Relaxed structures from a DFT study of the reaction SiH2CH3* + H* → SiH2* + CH4(g) (elimination from an adsorbed fragment; the group's CH3 leaves with the other site's H) at two bonded surface atoms (Ge-SiH2CH3 and Ge-H) on otherwise H-covered Si(110)

They can include metastable forms, forms that only their symmetry keeps from distorting, and reference structures, such as a clean host or a free molecule. Many lattices were held, and may come from another functional. Learned potentials proposed many of the starting structures, and made any amorphous part.

A slab (1 C, 2 Ge, 28 H and 59 Si atoms), relaxed in r2SCAN+rVV10 with the first 24 atoms held:
90
Lattice="11.5311 0 0 0 10.8716 0 0 0 27.5" pbc="T T F"
H 0 0.499 6
H 3.844 0.499 6
H 7.687 0.499 6
H 1.922 3.578 6
H 5.766 3.578 6
H 9.609 3.578 6
H 0 5.934 6
H 3.844 5.934 6
H 7.687 5.934 6
H 1.922 9.014 6
H 5.766 9.014 6
H 9.609 9.014 6
Si 0 1.359 7.217
Si 3.844 1.359 7.217
Si 7.687 1.359 7.217
Si 1.922 2.718 7.217
Si 5.766 2.718 7.217
Si 9.609 2.718 7.217
Si 0 6.795 7.217
Si 3.844 6.795 7.217
Si 7.687 6.795 7.217
Si 1.922 8.154 7.217
Si 5.766 8.154 7.217
Si 9.609 8.154 7.217
Si 0 0 9.128
Si 3.844 0.001 9.126
Si 7.686 0.002 9.127
Si 1.923 4.077 9.127
Si 5.765 4.074 9.139
Si 9.608 4.077 9.125
Si -0.001 5.429 9.124
Si 3.844 5.432 9.126
Si 7.687 5.432 9.125
Si 1.922 9.514 9.127
Si 5.765 9.515 9.125
Si 9.609 9.516 9.126
Si 0 1.367 11.04
Si 3.845 1.364 11.042
Si 7.686 1.366 11.042
Si 1.923 2.721 11.047
Si 9.608 2.722 11.044
Si 3.843 6.791 11.042
Si 7.689 6.793 11.037
Si 11.528 6.786 11.038
Si 1.916 8.142 11.035
Si 5.767 8.145 11.034
Si 9.613 8.148 11.036
Si 5.765 2.727 11.076
Si 1.91 9.506 12.943
Si 5.768 9.506 12.945
Si 9.618 9.515 12.945
Si 3.837 10.841 12.926
Si 7.692 10.859 12.94
Si 0.001 0.008 12.954
Si 1.919 4.081 12.967
Si 5.767 4.098 13.006
Si 9.606 4.078 12.966
Si 3.839 5.443 12.971
Si 7.691 5.447 12.964
Si 11.527 5.437 12.963
Ge 3.819 1.327 14.872
Si 7.715 1.327 14.854
Si 11.525 1.368 14.868
Si 1.896 2.72 14.876
Si 9.605 2.7 14.867
Si 3.834 6.83 14.864
Si 7.697 6.831 14.859
Si 11.529 6.811 14.867
Si 1.911 8.161 14.862
Si 5.765 8.157 14.863
Si 9.618 8.165 14.861
Ge 5.798 2.727 14.975
H 3.779 0.408 16.11
H 7.75 0.438 16.056
H 11.526 0.494 16.081
H 1.902 3.588 16.093
H 9.589 3.564 16.088
H 11.527 5.944 16.085
H 3.822 5.968 16.082
H 7.716 5.967 16.074
H 1.904 9.04 16.071
H 5.767 9.039 16.07
H 9.622 9.041 16.072
Si 5.758 3.542 17.219
H 4.5 4.293 17.466
H 6.905 4.442 17.498
H 5.012 1.354 18.133
H 6.773 1.497 18.207
C 5.835 2.043 18.337
H 5.766 2.356 19.383

A slab (1 C, 2 Ge, 28 H and 59 Si atoms), relaxed in r2SCAN+rVV10 with the first 24 atoms held:
90
Lattice="11.5311 0 0 0 10.8716 0 0 0 27.5" pbc="T T F"
H 0 0.499 6
H 3.844 0.499 6
H 7.687 0.499 6
H 1.922 3.578 6
H 5.766 3.578 6
H 9.609 3.578 6
H 0 5.934 6
H 3.844 5.934 6
H 7.687 5.934 6
H 1.922 9.014 6
H 5.766 9.014 6
H 9.609 9.014 6
Si 0 1.359 7.217
Si 3.844 1.359 7.217
Si 7.687 1.359 7.217
Si 1.922 2.718 7.217
Si 5.766 2.718 7.217
Si 9.609 2.718 7.217
Si 0 6.795 7.217
Si 3.844 6.795 7.217
Si 7.687 6.795 7.217
Si 1.922 8.154 7.217
Si 5.766 8.154 7.217
Si 9.609 8.154 7.217
Si 0.001 0 9.127
Si 3.845 0.002 9.128
Si 7.686 0.002 9.129
Si 1.923 4.076 9.128
Si 5.766 4.074 9.137
Si 9.607 4.077 9.126
Si 0 5.43 9.125
Si 3.845 5.432 9.126
Si 7.687 5.433 9.125
Si 1.923 9.515 9.126
Si 5.765 9.515 9.128
Si 9.609 9.517 9.125
Si 3.847 1.361 11.047
Si 7.684 1.36 11.049
Si 11.528 1.365 11.039
Si 1.923 2.717 11.047
Si 9.606 2.718 11.043
Si 3.844 6.793 11.04
Si 7.69 6.797 11.036
Si 11.53 6.79 11.037
Si 1.919 8.147 11.035
Si 5.766 8.149 11.042
Si 9.613 8.151 11.036
Si 5.766 2.725 11.071
Si 1.914 9.516 12.942
Si 3.845 10.851 12.944
Si 11.53 0.006 12.953
Si 1.919 4.081 12.963
Si 5.771 4.101 12.991
Si 9.609 4.077 12.96
Si 3.84 5.442 12.963
Si 7.695 5.446 12.957
Si 11.529 5.438 12.959
Si 5.767 9.497 12.967
Si 9.616 9.51 12.95
Si 7.69 10.856 12.956
Si 7.712 1.34 14.863
Ge 3.828 1.35 14.89
Si 11.525 1.367 14.866
Si 1.892 2.725 14.877
Si 9.609 2.704 14.864
Si 3.815 6.818 14.862
Si 7.697 6.809 14.866
Si 11.528 6.81 14.864
Si 5.76 8.13 14.883
Si 1.906 8.166 14.855
Si 9.612 8.156 14.865
Ge 5.806 2.754 14.968
H 3.802 0.435 16.13
H 7.728 0.477 16.086
H 11.527 0.496 16.08
H 1.891 3.597 16.092
H 9.613 3.576 16.078
H 0.002 5.943 16.082
H 3.749 5.946 16.07
H 7.737 5.926 16.071
H 1.907 9.039 16.069
H 5.763 9.008 16.093
H 9.616 9.031 16.076
Si 5.94 3.692 17.166
H 5.541 5.118 17.235
H 7.365 3.599 17.584
H 3.816 2.721 18.009
H 5.161 1.599 18.247
C 4.869 2.652 18.293
H 4.966 2.989 19.329

A slab (1 C, 2 Ge, 28 H and 59 Si atoms), relaxed in r2SCAN+rVV10 with the first 24 atoms held:
90
Lattice="11.5311 0 0 0 10.8716 0 0 0 27.5" pbc="T T F"
H 0 0.499 6
H 3.844 0.499 6
H 7.687 0.499 6
H 1.922 3.578 6
H 5.766 3.578 6
H 9.609 3.578 6
H 0 5.934 6
H 3.844 5.934 6
H 7.687 5.934 6
H 1.922 9.014 6
H 5.766 9.014 6
H 9.609 9.014 6
Si 0 1.359 7.217
Si 3.844 1.359 7.217
Si 7.687 1.359 7.217
Si 1.922 2.718 7.217
Si 5.766 2.718 7.217
Si 9.609 2.718 7.217
Si 0 6.795 7.217
Si 3.844 6.795 7.217
Si 7.687 6.795 7.217
Si 1.922 8.154 7.217
Si 5.766 8.154 7.217
Si 9.609 8.154 7.217
Si 3.843 0.007 9.139
Si 1.92 4.068 9.135
Si 5.762 4.074 9.128
Si 9.613 4.078 9.127
Si 0.006 5.437 9.131
Si 3.841 5.432 9.125
Si 7.685 5.429 9.114
Si 1.927 9.517 9.124
Si 5.761 9.52 9.125
Si 9.614 9.519 9.127
Si 0.004 10.87 9.126
Si 7.687 10.869 9.129
Si 5.753 2.698 11.035
Si 9.611 2.703 11.033
Si 0.019 6.806 11.046
Si 3.841 6.806 11.032
Si 7.688 6.829 10.997
Si 9.623 8.156 11.044
Si 3.84 1.334 11.084
Si 7.685 1.349 11.053
Si 11.528 1.342 11.051
Si 1.925 2.702 11.053
Si 1.935 8.181 11.056
Si 5.756 8.173 11.053
Si 7.687 5.394 12.849
Si 5.752 4.081 12.925
Si 9.631 4.072 12.937
Si 0.022 5.423 12.944
Si 3.827 5.431 12.931
Si 1.93 4.041 12.981
Si 5.728 9.545 12.971
Si 9.596 9.491 12.981
Si 1.958 9.564 12.968
Si 0.001 10.861 12.984
Si 7.682 10.86 12.982
Si 3.853 0.112 13.103
Si 7.624 6.817 14.673
Si 9.662 2.707 14.843
Si 3.777 6.796 14.838
Si 0.06 1.388 14.867
Si 7.737 1.389 14.863
Si 2.015 2.683 14.897
Ge 5.781 2.764 14.926
Si 0.012 6.771 14.863
Si 5.703 8.131 14.868
Si 9.598 8.074 14.902
Si 1.89 8.175 14.852
Ge 3.856 1.17 15.346
H 7.413 5.539 15.831
H 9.652 3.599 16.044
H 7.73 0.535 16.092
H 11.527 0.515 16.081
H 1.841 3.625 16.052
H 0.043 5.912 16.085
H 3.731 5.928 16.051
H 5.812 8.932 16.122
H 9.515 8.915 16.131
H 1.9 9 16.097
Si 6.499 4.363 16.555
H 5.544 5.259 17.245
H 7.514 3.899 17.536
H 3.621 3.325 17.976
H 4.999 2.243 18.303
C 4.226 2.864 18.759
H 3.59 2.231 19.376
H 4.682 3.637 19.378

A slab (2 Ge, 24 H and 59 Si atoms), relaxed in r2SCAN+rVV10 with the first 24 atoms held:
85
Lattice="11.5311 0 0 0 10.8716 0 0 0 27.5" pbc="T T F"
H 0 0.499 6
H 3.844 0.499 6
H 7.687 0.499 6
H 1.922 3.578 6
H 5.766 3.578 6
H 9.609 3.578 6
H 0 5.934 6
H 3.844 5.934 6
H 7.687 5.934 6
H 1.922 9.014 6
H 5.766 9.014 6
H 9.609 9.014 6
Si 0 1.359 7.217
Si 3.844 1.359 7.217
Si 7.687 1.359 7.217
Si 1.922 2.718 7.217
Si 5.766 2.718 7.217
Si 9.609 2.718 7.217
Si 0 6.795 7.217
Si 3.844 6.795 7.217
Si 7.687 6.795 7.217
Si 1.922 8.154 7.217
Si 5.766 8.154 7.217
Si 9.609 8.154 7.217
Si 3.841 0.007 9.139
Si 1.92 4.067 9.136
Si 5.761 4.073 9.126
Si 9.614 4.079 9.127
Si 0.007 5.438 9.131
Si 3.84 5.432 9.126
Si 7.685 5.427 9.115
Si 1.926 9.517 9.125
Si 5.759 9.521 9.123
Si 9.614 9.519 9.126
Si 0.004 10.87 9.126
Si 7.687 10.869 9.128
Si 7.687 1.35 11.05
Si 5.751 2.694 11.031
Si 9.612 2.702 11.031
Si 0.021 6.806 11.047
Si 3.839 6.806 11.031
Si 7.685 6.833 10.995
Si 9.625 8.155 11.043
Si 3.838 1.332 11.086
Si 11.527 1.339 11.053
Si 1.923 2.702 11.055
Si 1.934 8.183 11.058
Si 5.753 8.176 11.05
Si 7.686 5.39 12.841
Si 5.75 4.081 12.916
Si 9.634 4.071 12.935
Si 0.022 5.424 12.945
Si 3.827 5.432 12.93
Si 1.929 4.041 12.983
Si 9.595 9.488 12.979
Si 1.959 9.562 12.973
Si 5.727 9.555 12.963
Si 0.001 10.859 12.988
Si 7.686 10.863 12.979
Si 3.85 0.117 13.111
Si 7.618 6.832 14.649
Si 9.665 2.708 14.841
Si 3.781 6.796 14.837
Si 0.061 1.388 14.868
Si 7.741 1.388 14.861
Si 2.017 2.684 14.9
Ge 5.783 2.758 14.912
Si 0.011 6.767 14.867
Si 5.699 8.142 14.858
Si 9.597 8.072 14.903
Si 1.889 8.171 14.857
Ge 3.856 1.171 15.356
H 7.359 5.556 15.809
H 9.658 3.606 16.038
H 7.73 0.534 16.088
H 11.526 0.516 16.082
H 1.844 3.623 16.056
H 0.04 5.907 16.088
H 3.755 5.933 16.053
H 5.817 8.942 16.112
H 9.503 8.912 16.132
H 1.901 8.995 16.103
Si 6.515 4.35 16.537
H 5.548 5.184 17.29
H 7.577 3.901 17.474

A slab (2 Ge, 24 H and 59 Si atoms), relaxed in r2SCAN+rVV10 with the first 24 atoms held:
85
Lattice="11.5311 0 0 0 10.8716 0 0 0 27.5" pbc="T T F"
H 0 0.499 6
H 3.844 0.499 6
H 7.687 0.499 6
H 1.922 3.578 6
H 5.766 3.578 6
H 9.609 3.578 6
H 0 5.934 6
H 3.844 5.934 6
H 7.687 5.934 6
H 1.922 9.014 6
H 5.766 9.014 6
H 9.609 9.014 6
Si 0 1.359 7.217
Si 3.844 1.359 7.217
Si 7.687 1.359 7.217
Si 1.922 2.718 7.217
Si 5.766 2.718 7.217
Si 9.609 2.718 7.217
Si 0 6.795 7.217
Si 3.844 6.795 7.217
Si 7.687 6.795 7.217
Si 1.922 8.154 7.217
Si 5.766 8.154 7.217
Si 9.609 8.154 7.217
Si 3.843 0.005 9.137
Si 7.69 0 9.132
Si 1.918 4.075 9.13
Si 5.768 4.075 9.123
Si 9.612 4.068 9.134
Si 3.844 5.427 9.113
Si 7.69 5.432 9.126
Si 11.527 5.437 9.131
Si 1.921 9.519 9.126
Si 5.765 9.522 9.123
Si 9.609 9.517 9.124
Si 0 10.87 9.126
Si 1.93 2.704 11.038
Si 5.76 2.695 11.023
Si 3.84 6.833 10.994
Si 7.688 6.808 11.031
Si 11.519 6.805 11.046
Si 1.908 8.161 11.046
Si 0.017 1.337 11.055
Si 3.839 1.329 11.082
Si 7.686 1.352 11.059
Si 9.619 2.697 11.05
Si 5.773 8.176 11.05
Si 9.599 8.177 11.052
Si 3.835 5.387 12.838
Si 5.769 4.078 12.907
Si 0.009 5.422 12.944
Si 7.694 5.429 12.928
Si 7.663 0.051 13.028
Si 1.909 4.036 12.967
Si 9.614 4.072 12.953
Si 1.965 9.494 12.981
Si 5.736 9.553 12.966
Si 9.598 9.553 12.97
Si 0.016 10.858 12.992
Si 3.828 0.055 13.073
Si 3.917 6.821 14.657
Si 7.749 6.795 14.831
Si 0.001 1.393 14.871
Si 7.646 1.479 14.936
Si 1.973 2.655 14.866
Ge 5.569 2.712 14.86
Si 9.614 2.739 14.881
Si 11.529 6.764 14.866
Si 1.939 8.072 14.911
Si 5.832 8.139 14.859
Si 9.645 8.162 14.852
Ge 3.759 1.068 15.288
H 4.195 5.552 15.834
H 1.859 3.603 16.025
H 11.516 0.521 16.087
H 7.632 0.603 16.148
H 9.66 3.638 16.075
H 7.78 5.938 16.051
H 11.482 5.904 16.086
H 2.025 8.903 16.146
H 5.73 8.937 16.116
H 9.623 8.994 16.093
Si 5.039 4.339 16.546
H 6.024 5.159 17.294
H 3.978 3.901 17.488
